Relaxed structures from a DFT study of O2 adsorbed on 4H-SiC(0001), with one OH on each top Si atom

They can include metastable forms and reference structures, such as a clean host or a free molecule. Learned potentials proposed many of the starting structures, and made any amorphous part.

A slab (C48H24O14Si48, net moment 2 μB), relaxed in r2SCAN+rVV10 with the first 36 atoms held:
134
Lattice="10.6518 0 0 -5.3259 9.2248 0 0 0 28" pbc="T T F"
H 0 0 5
H 5.326 0 5
H 2.663 1.538 5
H 7.989 1.538 5
H 0 3.075 5
H 5.326 3.075 5
H -2.663 4.613 5
H 2.663 4.613 5
H 0 6.15 5
H 5.326 6.15 5
H -2.663 7.688 5
H 2.663 7.688 5
C 0 0 6.098
C 5.326 0 6.098
C 2.663 1.537 6.098
C 7.989 1.537 6.098
C 0 3.075 6.098
C 5.326 3.075 6.098
C -2.663 4.612 6.098
C 2.663 4.612 6.098
C 0 6.15 6.098
C 5.326 6.15 6.098
C -2.663 7.687 6.098
C 2.663 7.687 6.098
Si 3.551 0 6.729
Si 8.877 0 6.729
Si 0.888 1.537 6.729
Si 6.213 1.537 6.729
Si -1.775 3.075 6.729
Si 3.551 3.075 6.729
Si 0.888 4.612 6.729
Si 6.213 4.612 6.729
Si -1.775 6.15 6.729
Si 3.551 6.15 6.729
Si -4.438 7.687 6.729
Si 0.888 7.687 6.729
C 3.551 0.001 8.617
C 8.877 0.001 8.617
C 0.888 1.536 8.617
C 6.213 1.536 8.617
C -1.775 3.076 8.617
C 3.551 3.076 8.617
C 0.888 4.611 8.617
C 6.214 4.611 8.617
C -1.775 6.151 8.617
C 3.551 6.151 8.617
C -4.438 7.686 8.617
C 0.888 7.686 8.617
Si 2.663 1.539 9.246
Si 7.989 1.539 9.246
Si 0 3.073 9.246
Si 5.326 3.073 9.246
Si -2.663 4.614 9.246
Si 2.663 4.614 9.246
Si 0 6.148 9.246
Si 5.326 6.148 9.246
Si -2.663 7.689 9.246
Si 2.663 7.689 9.246
Si -5.326 9.223 9.246
Si 0 9.223 9.246
C 2.663 1.542 11.13
C 7.989 1.542 11.129
C 0 3.07 11.13
C 5.326 3.07 11.129
C -2.663 4.617 11.129
C 2.663 4.617 11.13
C 0 6.145 11.13
C 5.326 6.145 11.129
C -2.663 7.692 11.129
C 2.663 7.692 11.129
C 0 9.22 11.129
C 5.326 9.22 11.13
Si 1.776 0.007 11.764
Si 7.101 0.006 11.764
Si 4.439 1.531 11.764
Si 9.764 1.531 11.765
Si 1.776 3.082 11.764
Si 7.101 3.082 11.764
Si -0.887 4.606 11.764
Si 4.439 4.606 11.764
Si -3.551 6.157 11.764
Si 1.775 6.156 11.764
Si -0.887 7.681 11.764
Si 4.438 7.681 11.764
C 1.781 0.017 13.656
C 7.106 0.017 13.655
C 4.444 1.521 13.656
C 9.77 1.521 13.657
C 1.781 3.092 13.656
C 7.107 3.092 13.655
C -0.882 4.595 13.656
C 4.444 4.595 13.656
C -3.545 6.168 13.655
C 1.781 6.167 13.656
C -0.882 7.67 13.656
C 4.444 7.67 13.656
Si 2.675 1.557 14.265
Si 8.001 1.557 14.264
Si 0.012 3.055 14.265
Si 5.339 3.055 14.265
Si -2.651 4.633 14.263
Si 2.675 4.632 14.265
Si 0.012 6.13 14.265
Si 5.338 6.13 14.265
Si -2.651 7.707 14.265
Si 2.675 7.707 14.265
Si -5.314 9.205 14.266
Si 0.012 9.205 14.265
O 2.778 1.635 15.914
O 8.1 1.631 15.912
O 0.12 2.982 15.914
O 5.444 2.979 15.914
O -2.548 4.711 15.911
O 2.779 4.709 15.914
O 0.114 6.053 15.914
O 5.442 6.053 15.914
O -2.548 7.784 15.914
O 2.778 7.784 15.914
O -5.212 9.129 15.914
O 0.116 9.129 15.913
H 1.98 2.005 16.324
H 7.297 1.991 16.321
H -0.676 2.621 16.334
H 4.646 2.614 16.327
H 1.98 5.075 16.325
H 7.303 5.073 16.322
H -0.683 5.683 16.325
H 4.645 5.684 16.325
H -3.346 8.153 16.324
H 1.98 8.154 16.324
H -0.682 8.761 16.325
H 4.641 8.762 16.324
O -1.786 3.193 18.568
O 7.661 3.188 18.568

A slab (C48H24O14Si48, net moment 2 μB), relaxed in r2SCAN+rVV10 with the first 36 atoms held:
134
Lattice="10.6518 0 0 -5.3259 9.2248 0 0 0 28" pbc="T T F"
H 0 0 5
H 5.326 0 5
H 2.663 1.538 5
H 7.989 1.538 5
H 0 3.075 5
H 5.326 3.075 5
H -2.663 4.613 5
H 2.663 4.613 5
H 0 6.15 5
H 5.326 6.15 5
H -2.663 7.688 5
H 2.663 7.688 5
C 0 0 6.098
C 5.326 0 6.098
C 2.663 1.537 6.098
C 7.989 1.537 6.098
C 0 3.075 6.098
C 5.326 3.075 6.098
C -2.663 4.612 6.098
C 2.663 4.612 6.098
C 0 6.15 6.098
C 5.326 6.15 6.098
C -2.663 7.687 6.098
C 2.663 7.687 6.098
Si 3.551 0 6.729
Si 8.877 0 6.729
Si 0.888 1.537 6.729
Si 6.213 1.537 6.729
Si -1.775 3.075 6.729
Si 3.551 3.075 6.729
Si 0.888 4.612 6.729
Si 6.213 4.612 6.729
Si -1.775 6.15 6.729
Si 3.551 6.15 6.729
Si -4.438 7.687 6.729
Si 0.888 7.687 6.729
C 3.551 0.001 8.617
C 8.877 0.001 8.617
C 0.888 1.536 8.617
C 6.214 1.536 8.617
C -1.775 3.076 8.617
C 3.551 3.076 8.617
C 0.888 4.611 8.617
C 6.214 4.611 8.617
C -1.775 6.151 8.617
C 3.551 6.151 8.617
C -4.438 7.686 8.617
C 0.888 7.686 8.617
Si 2.663 1.539 9.246
Si 7.989 1.539 9.246
Si 0 3.073 9.246
Si 5.326 3.073 9.246
Si -2.663 4.614 9.246
Si 2.663 4.614 9.246
Si 0 6.148 9.246
Si 5.326 6.148 9.246
Si -2.663 7.689 9.246
Si 2.663 7.689 9.246
Si -5.326 9.223 9.246
Si 0 9.223 9.246
C 2.663 1.542 11.129
C 7.989 1.542 11.129
C 0 3.07 11.129
C 5.326 3.07 11.129
C -2.663 4.617 11.129
C 2.663 4.617 11.129
C 0 6.145 11.129
C 5.326 6.145 11.129
C -2.663 7.692 11.129
C 2.663 7.691 11.129
C 0 9.22 11.129
C 5.326 9.22 11.129
Si 1.776 0.006 11.764
Si 7.101 0.006 11.763
Si 4.439 1.531 11.764
Si 9.765 1.531 11.764
Si 1.776 3.081 11.764
Si 7.102 3.081 11.764
Si -0.887 4.606 11.764
Si 4.439 4.606 11.764
Si -3.55 6.156 11.764
Si 1.776 6.156 11.764
Si -0.887 7.681 11.764
Si 4.439 7.681 11.764
C 1.781 0.017 13.656
C 7.107 0.016 13.655
C 4.444 1.52 13.656
C 9.77 1.52 13.656
C 1.782 3.092 13.655
C 7.107 3.092 13.655
C -0.882 4.595 13.656
C 4.444 4.595 13.656
C -3.545 6.167 13.655
C 1.781 6.167 13.656
C -0.882 7.67 13.656
C 4.444 7.67 13.656
Si 2.676 1.557 14.265
Si 8.001 1.556 14.264
Si 0.013 3.055 14.265
Si 5.339 3.055 14.265
Si -2.65 4.632 14.263
Si 2.676 4.632 14.265
Si 0.013 6.13 14.265
Si 5.339 6.13 14.265
Si -2.651 7.707 14.265
Si 2.675 7.707 14.265
Si -5.313 9.205 14.265
Si 0.013 9.205 14.264
O 2.779 1.634 15.913
O 8.098 1.631 15.912
O 0.123 2.981 15.913
O 5.443 2.978 15.913
O -2.548 4.711 15.912
O 2.78 4.708 15.913
O 0.115 6.054 15.914
O 5.443 6.052 15.913
O -2.548 7.784 15.913
O 2.778 7.784 15.913
O -5.211 9.129 15.914
O 0.116 9.128 15.913
H 1.981 2.005 16.323
H 7.295 1.992 16.32
H -0.673 2.622 16.335
H 4.645 2.611 16.325
H 1.981 5.075 16.325
H 7.304 5.077 16.321
H -0.682 5.684 16.325
H 4.645 5.683 16.324
H -3.345 8.154 16.323
H 1.981 8.153 16.323
H -0.682 8.76 16.324
H 4.643 8.761 16.325
O -1.714 3.165 18.566
O 7.733 3.161 18.596

A slab (C48H24O14Si48, net moment 2 μB), relaxed in r2SCAN+rVV10 with the first 36 atoms held:
134
Lattice="10.6518 0 0 -5.3259 9.2248 0 0 0 28" pbc="T T F"
H 0 0 5
H 5.326 0 5
H 2.663 1.538 5
H 7.989 1.538 5
H 0 3.075 5
H 5.326 3.075 5
H -2.663 4.613 5
H 2.663 4.613 5
H 0 6.15 5
H 5.326 6.15 5
H -2.663 7.688 5
H 2.663 7.688 5
C 0 0 6.098
C 5.326 0 6.098
C 2.663 1.537 6.098
C 7.989 1.537 6.098
C 0 3.075 6.098
C 5.326 3.075 6.098
C -2.663 4.612 6.098
C 2.663 4.612 6.098
C 0 6.15 6.098
C 5.326 6.15 6.098
C -2.663 7.687 6.098
C 2.663 7.687 6.098
Si 3.551 0 6.729
Si 8.877 0 6.729
Si 0.888 1.537 6.729
Si 6.213 1.537 6.729
Si -1.775 3.075 6.729
Si 3.551 3.075 6.729
Si 0.888 4.612 6.729
Si 6.213 4.612 6.729
Si -1.775 6.15 6.729
Si 3.551 6.15 6.729
Si -4.438 7.687 6.729
Si 0.888 7.687 6.729
C 3.551 0.001 8.617
C 8.877 0.001 8.617
C 0.888 1.536 8.617
C 6.214 1.536 8.617
C -1.775 3.076 8.617
C 3.551 3.076 8.617
C 0.888 4.611 8.617
C 6.214 4.611 8.617
C -1.775 6.151 8.617
C 3.551 6.151 8.617
C -4.438 7.686 8.617
C 0.888 7.686 8.617
Si 2.663 1.539 9.246
Si 7.989 1.539 9.246
Si 0 3.073 9.246
Si 5.326 3.073 9.246
Si -2.663 4.614 9.246
Si 2.663 4.614 9.246
Si 0 6.148 9.246
Si 5.326 6.148 9.246
Si -2.663 7.689 9.246
Si 2.663 7.689 9.246
Si -5.326 9.223 9.246
Si 0 9.223 9.246
C 2.663 1.542 11.129
C 7.989 1.542 11.129
C 0 3.07 11.129
C 5.326 3.07 11.129
C -2.663 4.617 11.129
C 2.663 4.617 11.129
C 0 6.145 11.129
C 5.326 6.145 11.129
C -2.663 7.692 11.129
C 2.663 7.692 11.13
C 0 9.22 11.129
C 5.326 9.22 11.129
Si 1.776 0.006 11.764
Si 7.101 0.006 11.764
Si 4.439 1.531 11.764
Si 9.764 1.531 11.764
Si 1.776 3.081 11.764
Si 7.101 3.081 11.764
Si -0.888 4.606 11.764
Si 4.439 4.606 11.764
Si -3.55 6.156 11.764
Si 1.775 6.156 11.764
Si -0.888 7.681 11.764
Si 4.439 7.681 11.764
C 1.781 0.017 13.656
C 7.107 0.017 13.656
C 4.444 1.52 13.656
C 9.77 1.52 13.655
C 1.781 3.092 13.656
C 7.107 3.092 13.656
C -0.882 4.595 13.655
C 4.444 4.595 13.655
C -3.545 6.167 13.656
C 1.781 6.167 13.657
C -0.882 7.671 13.655
C 4.444 7.67 13.656
Si 2.675 1.557 14.265
Si 8.001 1.557 14.265
Si 0.012 3.055 14.263
Si 5.338 3.055 14.265
Si -2.65 4.632 14.265
Si 2.676 4.632 14.265
Si 0.012 6.131 14.264
Si 5.338 6.13 14.265
Si -2.65 7.707 14.264
Si 2.675 7.707 14.265
Si -5.314 9.205 14.265
Si 0.012 9.205 14.265
O 2.778 1.634 15.914
O 8.105 1.635 15.913
O 0.115 2.976 15.911
O 5.442 2.979 15.913
O -2.546 4.708 15.913
O 2.784 4.706 15.913
O 0.11 6.057 15.912
O 5.441 6.053 15.913
O -2.547 7.783 15.913
O 2.778 7.783 15.914
O -5.211 9.128 15.913
O 0.115 9.128 15.913
H 1.981 2.003 16.325
H 7.307 2.003 16.324
H -0.686 2.613 16.322
H 4.644 2.612 16.325
H 1.989 5.068 16.334
H 7.308 5.075 16.326
H -0.693 5.696 16.321
H 4.644 5.682 16.323
H -3.345 8.151 16.324
H 1.979 8.151 16.325
H -0.683 8.759 16.323
H 4.643 8.759 16.324
O -0.275 4.519 18.594
O 0.93 4.505 18.574

A slab (C48H24O14Si48, net moment 2 μB), relaxed in r2SCAN+rVV10 with the first 36 atoms held:
134
Lattice="10.6518 0 0 -5.3259 9.2248 0 0 0 28" pbc="T T F"
H 0 0 5
H 5.326 0 5
H 2.663 1.538 5
H 7.989 1.538 5
H 0 3.075 5
H 5.326 3.075 5
H -2.663 4.613 5
H 2.663 4.613 5
H 0 6.15 5
H 5.326 6.15 5
H -2.663 7.688 5
H 2.663 7.688 5
C 0 0 6.098
C 5.326 0 6.098
C 2.663 1.537 6.098
C 7.989 1.537 6.098
C 0 3.075 6.098
C 5.326 3.075 6.098
C -2.663 4.612 6.098
C 2.663 4.612 6.098
C 0 6.15 6.098
C 5.326 6.15 6.098
C -2.663 7.687 6.098
C 2.663 7.687 6.098
Si 3.551 0 6.729
Si 8.877 0 6.729
Si 0.888 1.537 6.729
Si 6.213 1.537 6.729
Si -1.775 3.075 6.729
Si 3.551 3.075 6.729
Si 0.888 4.612 6.729
Si 6.213 4.612 6.729
Si -1.775 6.15 6.729
Si 3.551 6.15 6.729
Si -4.438 7.687 6.729
Si 0.888 7.687 6.729
C 3.551 0.001 8.617
C 8.877 0.001 8.617
C 0.888 1.536 8.617
C 6.214 1.536 8.617
C -1.775 3.076 8.617
C 3.551 3.076 8.617
C 0.888 4.611 8.617
C 6.214 4.611 8.617
C -1.775 6.151 8.617
C 3.551 6.151 8.617
C -4.438 7.686 8.617
C 0.888 7.686 8.617
Si 2.663 1.539 9.246
Si 7.989 1.539 9.246
Si 0 3.073 9.246
Si 5.326 3.073 9.246
Si -2.663 4.614 9.246
Si 2.663 4.614 9.246
Si 0 6.148 9.246
Si 5.326 6.148 9.246
Si -2.663 7.689 9.246
Si 2.663 7.689 9.246
Si -5.326 9.223 9.246
Si 0 9.223 9.246
C 2.663 1.542 11.129
C 7.989 1.542 11.129
C 0 3.07 11.129
C 5.326 3.07 11.129
C -2.663 4.617 11.129
C 2.663 4.617 11.129
C 0 6.145 11.13
C 5.326 6.145 11.129
C -2.663 7.692 11.129
C 2.663 7.692 11.129
C 0 9.22 11.129
C 5.326 9.22 11.129
Si 1.776 0.006 11.764
Si 7.102 0.006 11.764
Si 4.439 1.531 11.764
Si 9.765 1.531 11.764
Si 1.776 3.082 11.764
Si 7.102 3.081 11.764
Si -0.887 4.606 11.764
Si 4.439 4.606 11.764
Si -3.55 6.156 11.764
Si 1.776 6.156 11.764
Si -0.887 7.681 11.764
Si 4.439 7.681 11.764
C 1.781 0.017 13.655
C 7.107 0.017 13.655
C 4.444 1.52 13.656
C 9.77 1.52 13.656
C 1.781 3.092 13.655
C 7.107 3.092 13.656
C -0.882 4.595 13.656
C 4.444 4.595 13.656
C -3.545 6.166 13.655
C 1.781 6.167 13.656
C -0.882 7.67 13.657
C 4.444 7.67 13.656
Si 2.675 1.558 14.263
Si 8.002 1.557 14.265
Si 0.013 3.055 14.265
Si 5.339 3.055 14.265
Si -2.65 4.632 14.265
Si 2.675 4.632 14.265
Si 0.012 6.13 14.265
Si 5.339 6.13 14.264
Si -2.651 7.707 14.264
Si 2.676 7.707 14.265
Si -5.313 9.205 14.265
Si 0.013 9.205 14.265
O 2.778 1.637 15.911
O 8.105 1.634 15.913
O 0.117 2.977 15.913
O 5.441 2.979 15.914
O -2.548 4.709 15.913
O 2.778 4.709 15.913
O 0.115 6.054 15.914
O 5.442 6.054 15.913
O -2.553 7.781 15.912
O 2.779 7.784 15.913
O -5.209 9.129 15.913
O 0.122 9.131 15.913
H 1.977 1.999 16.322
H 7.307 1.999 16.325
H -0.681 2.609 16.324
H 4.643 2.61 16.325
H 1.98 5.078 16.324
H 7.306 5.078 16.324
H -0.683 5.687 16.325
H 4.644 5.686 16.324
H -3.356 8.143 16.321
H 1.981 8.154 16.323
H -0.673 8.771 16.335
H 4.645 8.761 16.326
O 2.405 0.103 18.594
O 3.61 0.11 18.571
